Relaxed structures: amorphous Zr76Ba17Ti7 oxide

A learned potential made each cell by melting and quenching, and DFT then relaxed it at 0 K.

A cell of the glass, with its volume free (Ba6O64Ti2Zr27), relaxed in r2SCAN+rVV10:
99
Lattice="11.0807 0 0 0 11.0807 0 0 0 11.0807" pbc="T T T"
O 0.853 3.964 0.01
Zr 1.777 8.923 0.14
O 7.807 10.931 0.308
O 7.291 2.374 0.433
O 3.271 4.815 0.513
O 7.8 7.868 0.77
Zr 2.553 2.809 0.927
Ba 9.652 5.855 0.866
O 5.402 6.681 1.036
Zr 8.999 9.472 0.983
O 1.023 1.428 1.131
O 1.322 6.869 1.143
Zr 5.789 1.141 1.172
Zr 9.015 1.677 1.373
O 4.424 2.493 1.546
O 3.417 8.382 1.495
O 9.6 3.5 1.856
Zr 3.632 6.296 1.852
O 9.847 10.993 2.125
O 1.328 9.522 2.234
O 7.438 5.442 2.326
O 5.364 10.51 2.254
O 10.033 8.279 2.388
Zr 6.773 7.222 2.465
Zr 0.724 0.378 2.842
O 1.743 3.458 2.79
O 7.272 1.292 2.903
O 7.638 9.288 2.897
Zr 3.626 9.668 3.028
Zr 0.861 7.583 3.122
O 2.824 0.479 3.286
Zr 10.83 3.775 3.433
O 4.348 5.04 3.417
O 10.618 5.879 3.379
O 4.917 7.763 3.474
O 2.294 6.224 3.599
O 10.631 1.811 3.725
Ba 6.606 3.723 4.019
Ti 9.158 8.758 3.979
Zr 6.761 10.809 4.052
O 8.198 7.258 4.335
Zr 2.906 3.825 4.446
O 2.439 8.561 4.429
O 4.336 2.45 4.835
O 10.776 8.072 4.849
O 4.759 10.416 4.845
O 9.206 4.076 4.868
Zr 3.845 6.805 4.951
O 8.766 10.257 4.978
O 1.01 10.928 4.953
O 0.788 4.381 5.221
Zr 9.553 5.966 5.239
Zr 3.037 0.771 5.403
O 5.734 5.893 5.549
O 6.818 0.282 6.02
O 2.091 2.372 5.977
O 3.21 5.085 6.034
Zr 1.16 9.175 6.087
Ba 10.588 1.781 6.304
O 4.526 8.021 6.486
O 6.868 8.719 6.567
O 1.985 7.294 6.834
O 2.706 10.242 6.775
O 10.624 6.154 6.943
O 8.116 6.329 6.894
Ti 6.333 6.928 6.857
Zr 1.284 5.14 7.034
O 10.531 9.747 7.029
Zr 5.181 10.121 6.974
Zr 8.271 10.119 7.066
O 4.192 0.844 7.497
Ba 4.528 3.318 7.688
O 0.393 3.648 8.208
O 9.089 0.48 8.298
Zr 3.496 7.425 8.256
O 5.382 6.527 8.43
O 6.698 10.543 8.424
O 2.672 5.389 8.633
Zr 9.372 6.774 8.555
O 0.823 0.736 8.656
O 6.795 2.782 8.714
O 4.175 9.389 8.679
O 8.987 8.776 8.786
Zr 2.843 0.039 9.008
Zr 10.633 10.183 9.038
O 1.459 9.389 9.078
Zr 7.397 1.169 9.527
O 0.036 6.524 9.639
Zr 0.438 2.431 9.794
O 8.362 5.725 9.752
O 2.57 2.1 9.998
O 2.918 7.44 10.234
O 5.45 0.725 10.378
Zr 1.688 5.703 10.4
O 9.746 1.708 10.531
Ba 6.285 4.688 10.695
Ba 5.607 9.059 10.725
O 2.949 10.488 10.94
O 10.725 9.43 10.957

A cell of the glass, with its volume free (Ba6O66Ti3Zr27), relaxed in r2SCAN+rVV10:
102
Lattice="11.167 0 0 0 11.167 0 0 0 11.167" pbc="T T T"
Zr 2.142 0.235 0.053
O 10.049 2.818 0.098
O 0.495 4.932 0.115
O 8.808 7.688 0.246
O 6.667 9.638 0.197
O 8.158 0.9 0.259
O 0.157 0.245 0.405
O 6.43 2.867 0.702
Zr 3.288 8.09 0.684
O 8.726 5.172 0.892
O 4.367 4.248 0.966
O 1.663 9.289 1.1
Zr 4.474 2.023 1.238
Ti 10.321 4.306 1.236
Zr 6.584 4.795 1.332
O 6.464 6.863 1.384
Zr 9.847 1.364 1.454
O 3.129 0.591 1.737
O 9.381 10.386 1.698
O 2.93 6.243 1.794
Zr 7.329 10.637 1.812
Ti 9.334 6.909 1.878
O 4.578 8.623 2.07
O 2.081 3.742 2.306
Zr 0.208 10.019 2.326
O 5.868 0.768 2.386
O 10.621 5.717 2.499
O 10.3 3.081 2.687
Ti 3.725 4.785 2.72
O 10.407 8.257 2.671
O 7.469 4.023 2.94
O 0.245 0.852 3.018
O 8.334 1.081 3.075
O 5.389 5.506 3.118
O 4.703 2.929 3.226
O 8.24 6.972 3.335
Zr 5.933 7.543 3.291
O 7.138 9.342 3.408
Zr 6.756 2.343 3.634
Zr 0.95 2.847 3.734
O 1.496 9.684 3.903
Ba 4.16 10.413 3.901
Ba 1.443 6.897 3.971
O 2.412 1.662 4.533
O 4.166 7.5 4.454
Zr 9.097 8.623 4.454
O 10.124 10.353 4.507
O 3.359 4.642 4.634
Zr 9.237 1.038 5.009
O 0.701 4.28 5.125
Ba 9.108 5.017 5.051
O 8.043 2.658 5.155
O 10.562 7.508 5.237
Zr 1.059 11.127 5.234
O 5.549 1.385 5.326
O 6.51 6.948 5.301
Zr 4.01 2.761 5.35
O 11.011 1.679 5.587
Zr 4.648 5.989 5.732
O 2.86 10.766 6.08
O 5.458 4.112 6.329
O 6.159 9.653 6.328
O 8.744 8.624 6.449
O 8.344 0.419 6.638
Zr 6.328 0.264 6.94
O 2.965 6.112 6.9
O 2.88 2.813 7.012
Zr 1.409 4.545 7.091
Zr 7.038 7.846 7.097
O 0.474 10.308 7.051
Zr 11.033 8.152 7.214
O 0.303 6.176 7.35
O 7.899 5.864 7.487
O 5.336 6.471 7.751
Zr 2.614 10.281 7.952
O 0.028 3.634 8.072
O 1.841 8.355 8.096
O 4.443 0.439 8.155
Zr 6.486 4.6 8.222
O 4.298 9.035 8.162
Ba 10.398 1.518 8.458
Zr 3.492 7.227 8.596
O 7.886 3.172 8.839
O 10.055 8.005 8.815
Zr 3.443 2.296 8.933
O 6.928 0.183 8.966
O 6.986 8.617 8.992
O 1.914 0.737 9.123
O 5.307 3.04 9.094
O 2.626 4.26 9.148
Ba 9.827 5.468 9.316
Zr 5.317 10.086 9.763
Zr 6.888 1.919 10.119
Ba 9.199 9.864 10.104
O 6.649 5.478 10.19
O 2.691 6.621 10.391
O 4.842 7.954 10.419
O 3.269 9.925 10.386
Zr 6.847 7.443 10.678
O 5.078 0.843 10.771
O 2.834 2.377 10.987
Zr 2.434 4.689 11.129

A cell of the glass, with its volume free (Ba6O64Ti2Zr27), relaxed in r2SCAN+rVV10:
99
Lattice="11.0033 0 0 0 11.0033 0 0 0 11.0033" pbc="T T T"
O 3.54 8.715 0.112
O 0.563 2.579 0.27
Zr 7.416 8.261 0.281
O 10.123 5.284 0.367
O 1.832 6.637 0.447
O 2.968 0.354 0.52
O 6.906 6.406 0.718
O 9.289 1.278 0.789
O 5.843 3.498 1.028
O 8.012 10.12 0.959
O 3.184 3.009 1.072
Zr 10.898 6.885 1.192
O 9.351 8.199 1.276
Zr 4.665 1.75 1.381
Zr 10.09 10.229 1.456
O 6.67 1.078 1.634
O 8.443 3.515 1.647
Zr 3.438 6.05 1.697
O 0.927 9.028 1.707
Zr 2.925 9.704 1.751
Zr 1.47 2.867 2.216
O 6.163 8.585 2.175
O 0.278 0.79 2.435
O 4.511 10.91 2.532
O 2.216 4.784 2.622
Zr 9.354 2.029 2.837
Zr 6.773 4.024 2.822
O 3.116 7.755 2.787
Zr 6.723 10.414 2.819
O 5.113 5.602 2.896
O 10.783 3.374 3.214
O 0.108 6.81 3.237
O 8.75 11.001 3.186
O 5.312 2.683 3.465
O 7.632 5.686 3.689
O 2.334 10.122 3.693
O 2.321 1.82 3.785
Zr 6.332 7.173 3.763
Zr 1.384 8.155 3.891
O 7.931 2.809 4.105
O 10.947 9.626 4.219
Ti 0.901 0.39 4.28
O 7.636 8.884 4.449
O 5.976 0.182 4.559
Zr 3.89 0.353 4.61
Ba 3.66 4.226 4.851
O 10.416 1.07 5.002
Zr 9.158 10.094 5.06
Ba 9.53 5.113 5.223
Zr 6.563 2.003 5.494
O 5.51 7.172 5.484
O 4.052 9.754 5.738
O 1.932 8.054 5.827
O 4.44 1.826 5.945
O 1.919 0.343 5.953
O 7.989 0.477 5.962
O 1.149 5.369 5.98
O 6.266 3.889 6.24
Ba 0.865 2.775 6.862
O 9.001 2.854 6.941
Ba 6.245 9.446 6.929
Ti 1.066 6.821 7.007
O 9.598 9.858 7.039
Zr 2.624 9.792 7.187
O 3.357 3.809 7.43
O 10.286 6.859 7.418
O 6.57 1.669 7.615
O 8.056 5.587 7.627
Ba 4.729 6.09 7.623
Zr 8.918 0.96 7.751
O 4.239 0.089 8.027
Zr 4.449 2.241 8.02
Zr 7.471 3.714 8.005
O 0.951 8.736 8.024
O 2.168 6.422 8.448
O 10.848 1.045 8.515
O 3.815 8.544 8.452
Zr 10.008 9.118 8.919
O 2.55 1.896 9.043
O 5.566 3.856 9.001
O 10.502 4.18 9.06
Zr 9.489 5.952 9.118
O 8.4 10.576 9.193
O 2.18 10.209 9.385
O 8.269 2.175 9.533
O 8.423 7.849 9.519
Zr 2.056 8 9.759
Ba 2.116 4.328 9.917
O 8.005 4.632 9.948
Zr 4.258 10.366 9.908
Zr 1.174 0.868 10.033
O 10.943 7.518 10.02
O 6.141 9.643 10.274
O 5.294 1.193 10.398
O 10.764 10.243 10.558
Zr 7.372 0.622 10.686
Zr 6.071 4.886 10.732
Zr 9.555 3.301 10.841
O 4.257 5.741 10.826

A cell of the glass, with its volume free (Ba6O64Ti3Zr26), relaxed in r2SCAN+rVV10:
99
Lattice="11.1398 0 0 0 11.1398 0 0 0 11.1398" pbc="T T T"
O 9.97 10.994 0.147
O 1.762 9.226 0.35
O 7.795 4.262 0.562
O 10.246 5.123 0.851
Ti 0.63 10.565 0.876
Zr 9.764 3.19 0.987
Zr 8.59 6.315 0.976
O 5.022 8.653 1.035
Zr 6.433 2.926 1.545
O 8.106 9.16 1.519
O 6.699 6.618 1.636
Ba 0.894 7.064 1.653
O 5.631 1.121 1.834
O 8.269 1.821 1.807
O 1.434 0.603 1.907
Ba 2.16 3.189 1.92
O 4.873 4.131 1.861
Zr 7.33 0.008 1.994
O 10.939 9.572 2.301
O 10.838 2.991 2.552
O 9.462 6.917 2.798
Zr 5.852 8.019 2.894
O 2.906 5.553 3.063
Zr 9.354 8.83 3.273
O 6.004 10.146 3.297
Ba 3.538 10.962 3.328
O 6.696 3.283 3.614
O 3.946 8.412 3.584
O 8.497 10.758 3.646
Ba 10.646 0.987 3.947
Zr 4.942 4.347 3.935
O 5.399 6.341 4.124
O 3.436 2.963 4.22
O 1.282 7.549 4.222
O 7.454 8.331 4.244
Zr 3.211 6.819 4.524
Zr 7.034 10.25 5.124
O 6.038 1.056 5.316
O 1.236 10.429 5.285
O 9.966 9.017 5.441
O 9.248 3.416 5.559
Ba 8.034 6.219 5.553
O 3.069 1.063 5.796
Zr 7.428 2.55 5.761
O 3.712 4.966 5.752
O 0.722 2.314 5.877
Zr 0.831 8.504 5.89
O 6.271 4.228 5.956
O 8.382 0.43 6.105
Zr 2.677 3.16 6.116
O 5.173 9.818 6.226
O 2.589 7.394 6.537
Ti 10.727 3.561 6.712
Zr 4.719 0.602 6.799
O 1.12 4.585 6.932
O 7.583 9.135 6.864
Zr 1.497 0.354 7
Zr 9.392 10.113 7.21
O 5.738 6.786 7.26
O 0.089 7.085 7.314
O 4.463 2.675 7.464
Zr 4.997 4.884 7.48
O 10.691 0.526 7.609
O 1.16 9.586 7.744
O 7.449 2.619 7.843
Zr 5.847 8.645 7.843
O 9.186 5.196 7.894
Ti 1.835 6.47 7.979
O 3.189 0.011 8.173
O 2.085 2.245 8.17
O 10.647 2.973 8.395
O 3.149 5.111 8.487
O 5.7 0.148 8.588
O 9.577 8.722 8.735
O 8.715 11.072 9.026
Zr 10.071 6.759 9.073
O 6.085 4.754 9.159
O 4.315 8.863 9.246
Zr 1.328 3.726 9.338
Zr 7.999 4.288 9.327
O 2.057 7.593 9.336
Zr 7.164 1.265 9.402
O 0.548 5.577 9.49
Zr 2.315 9.618 9.509
Zr 10.459 1.127 9.583
Zr 3.844 1.714 9.584
O 6.875 8.797 9.666
O 1.01 0.089 10.02
O 8.279 6.178 10.012
O 8.75 2.419 10.18
O 5.712 2.285 10.416
O 2.921 3.191 10.542
Zr 8.707 9.447 10.556
O 3.747 0.028 10.698
Zr 5.325 9.872 10.721
O 0.202 2.688 10.813
O 7.093 10.964 11.049
Ba 4.801 6.026 11.077
O 9.852 7.76 11.078

A cell of the glass, with its volume free (Ba6O64Ti2Zr27), relaxed in r2SCAN+rVV10:
99
Lattice="11.0455 0 0 0 11.0455 0 0 0 11.0455" pbc="T T T"
O 8.869 5.867 0.125
Ti 10.317 7.413 0.059
O 2.706 6.564 0.164
Zr 5.223 3.884 0.52
Zr 4.186 7.759 0.485
Zr 7.251 10.172 0.725
O 10.868 4.074 0.821
O 2.442 10.786 0.82
O 0.031 1.258 1.424
O 8.415 0.477 1.55
O 7.101 4.371 1.531
O 4.588 2.309 1.647
O 10.385 7.111 1.831
O 5.925 7.214 1.78
O 2.132 4.23 1.872
O 5.621 10.684 1.897
Zr 9.267 4.89 1.994
Zr 3.67 0.459 2.123
O 3.862 8.796 2.142
O 4.66 4.946 2.176
O 9.263 2.898 2.539
O 7.616 9.033 2.538
Zr 0.519 3.065 2.587
O 2.341 1.89 2.945
Zr 9.863 0.556 3.03
O 10.45 9.73 2.98
Ba 6.763 1.78 3.183
Zr 3.489 3.742 3.324
Zr 6.303 5.493 3.315
O 8.288 6.208 3.252
Zr 5.646 8.798 3.263
Zr 9.317 8.086 3.394
O 10.745 4.747 3.522
Ba 1.706 8.808 3.782
O 3.394 10.982 4.107
O 0.065 1.78 4.187
O 6.094 7.131 4.447
O 8.535 0.624 4.562
O 4.415 2.405 4.59
O 1.874 3.788 4.629
O 6.945 3.988 4.627
O 10.809 7.256 4.578
O 4.486 5.072 4.697
O 4.061 8.562 4.759
O 6.128 10.425 4.824
Zr 2.094 1.512 5.087
Zr 0.723 5.591 5.123
O 8.61 8.823 5.219
O 1.094 10.83 5.521
O 2.372 6.614 5.75
Zr 4.44 6.854 5.885
Zr 4.362 10.321 5.87
Ba 9.259 2.874 5.99
Zr 5.425 3.487 5.988
Zr 7.857 10.38 6.039
Ba 8.146 6.737 6.609
O 5.755 8.377 6.602
O 3.419 0.963 6.691
O 10.577 5.272 6.668
O 6.579 2.051 6.941
O 5.923 5.307 6.881
O 1.062 2.121 6.995
O 9.333 0.4 7.05
Zr 0.259 0.133 7.271
O 3.163 9.417 7.284
O 4.107 3.609 7.657
O 10.973 9.26 7.699
O 7.754 9.302 8.017
O 5.359 10.631 7.957
O 4.216 6.861 8.111
Zr 2.43 2.571 8.537
Ba 1.734 7.621 8.538
Zr 5.722 8.54 8.544
O 9.195 3.787 8.606
Zr 10.449 5.198 8.709
Ti 3.488 10.58 8.683
Zr 5.942 1.512 8.818
O 1.351 4.4 8.809
Zr 5.096 5.161 8.766
O 1.744 0.205 8.851
O 9.727 7.178 8.861
O 6.787 6.762 8.981
Zr 9.524 9.334 9.056
O 4.027 1.315 9.379
O 10.193 0.178 9.663
O 6.206 3.382 9.758
O 3.797 9.119 9.789
O 6.997 0.489 10.175
O 3.629 4.077 10.216
O 1.473 2.312 10.363
O 0.378 6.122 10.373
O 0.148 8.925 10.574
Ba 8.955 2.354 10.733
O 6.049 8.671 10.704
Zr 0.852 0.417 10.829
O 5.314 5.898 10.757
O 8.579 8.583 10.932
Zr 1.727 4.698 10.976
Zr 7.157 6.872 11.012

A cell of the glass, with its volume free (Ba6O66Ti3Zr27), relaxed in r2SCAN+rVV10:
102
Lattice="11.208 0 0 0 11.208 0 0 0 11.208" pbc="T T T"
Zr 7.474 9.384 0.068
O 11.074 4.013 0.268
O 8.319 4.867 0.304
Ti 9.411 3.309 0.41
Zr 9.058 6.812 0.457
O 0.364 10.036 0.648
O 7.441 2.415 0.724
O 2.849 4.949 0.671
O 2.816 2.136 0.802
Zr 0.894 5.66 1.054
Zr 4.566 10.233 1.152
O 11.1 1.492 1.346
Zr 6.5 4.272 1.273
Zr 3.841 6.689 1.51
O 5.832 6.125 1.697
O 6.663 10.039 1.749
O 8.752 8.202 1.872
O 4.777 3.386 1.982
O 2.756 10.963 2.082
O 10.157 6.023 2.246
O 4.287 8.562 2.181
O 5.015 0.687 2.327
Zr 0.698 11.04 2.257
O 9.35 3.256 2.38
Ti 3.496 1.649 2.478
O 1.805 6.846 2.552
O 1.187 4.295 2.828
Ba 7.563 1.011 3.127
Zr 0.027 2.628 3.076
O 7.029 4.199 3.301
O 3.872 5.709 3.423
O 0.357 9.385 3.46
O 1.754 1.484 3.566
Zr 10.21 7.796 3.553
Ba 6.681 8.17 3.636
O 10.44 0.667 3.671
Zr 8.955 4.661 3.949
Zr 5.013 4.126 4.085
O 3.899 2.441 4.192
Zr 1.878 5.63 4.225
Ba 2.836 9.261 4.335
O 8.626 6.618 4.494
O 9.209 9.181 4.629
O 10.426 3.526 4.697
O 0.099 6.548 4.844
Zr 10.593 10.559 5.234
O 6.361 2.686 5.339
O 5.811 5.451 5.549
O 4.826 8.144 5.509
O 6.6 10.653 5.61
Zr 2.712 1.504 5.705
O 3.248 4.666 5.656
O 2.418 7.11 5.691
O 1.4 11.14 5.847
O 4.107 11.2 5.88
O 8.347 4.517 5.987
Zr 5.766 1.092 6.474
Zr 4.23 6.444 6.52
O 0.285 9.017 6.458
O 9.766 0.464 6.589
Zr 8.391 6.564 6.622
O 1.528 2.571 6.879
O 7.314 8.219 6.872
Zr 5.602 9.312 6.903
O 4.192 2.413 6.984
Zr 6.502 4.02 6.99
Zr 0.792 6.919 7.062
Ba 10.153 2.985 7.221
O 0.809 4.948 7.331
O 9.988 7.022 7.561
Zr 2.702 4.032 7.672
Zr 1.527 10.146 7.72
O 6.972 2.31 8.036
O 4.888 4.863 7.966
O 3.565 9.41 7.979
O 2.795 6.296 8.106
Ba 8.957 9.876 8.115
O 7.447 5.497 8.177
O 5.162 7.488 8.239
O 5.873 10.999 8.151
O 2.528 0.572 8.49
O 1.32 8.213 8.715
O 0.134 10.399 9.126
Zr 4.187 11.116 9.351
Zr 3.277 7.882 9.505
O 2.792 3.42 9.62
Zr 5.99 6.085 9.553
O 9.213 2.456 10.011
Zr 7.142 1.657 10.054
Ba 0.801 1.553 10.215
O 7.937 11.093 10.291
O 5.107 1.367 10.435
Zr 0.27 8.697 10.479
O 9.416 8.681 10.531
O 5.509 4.274 10.631
O 7.267 7.313 10.628
O 5.6 9.675 10.591
O 3.163 9.909 10.634
O 4.499 6.849 10.72
O 10.896 6.677 10.93
Ti 3.725 3.491 11.154
O 2.041 7.443 11.204
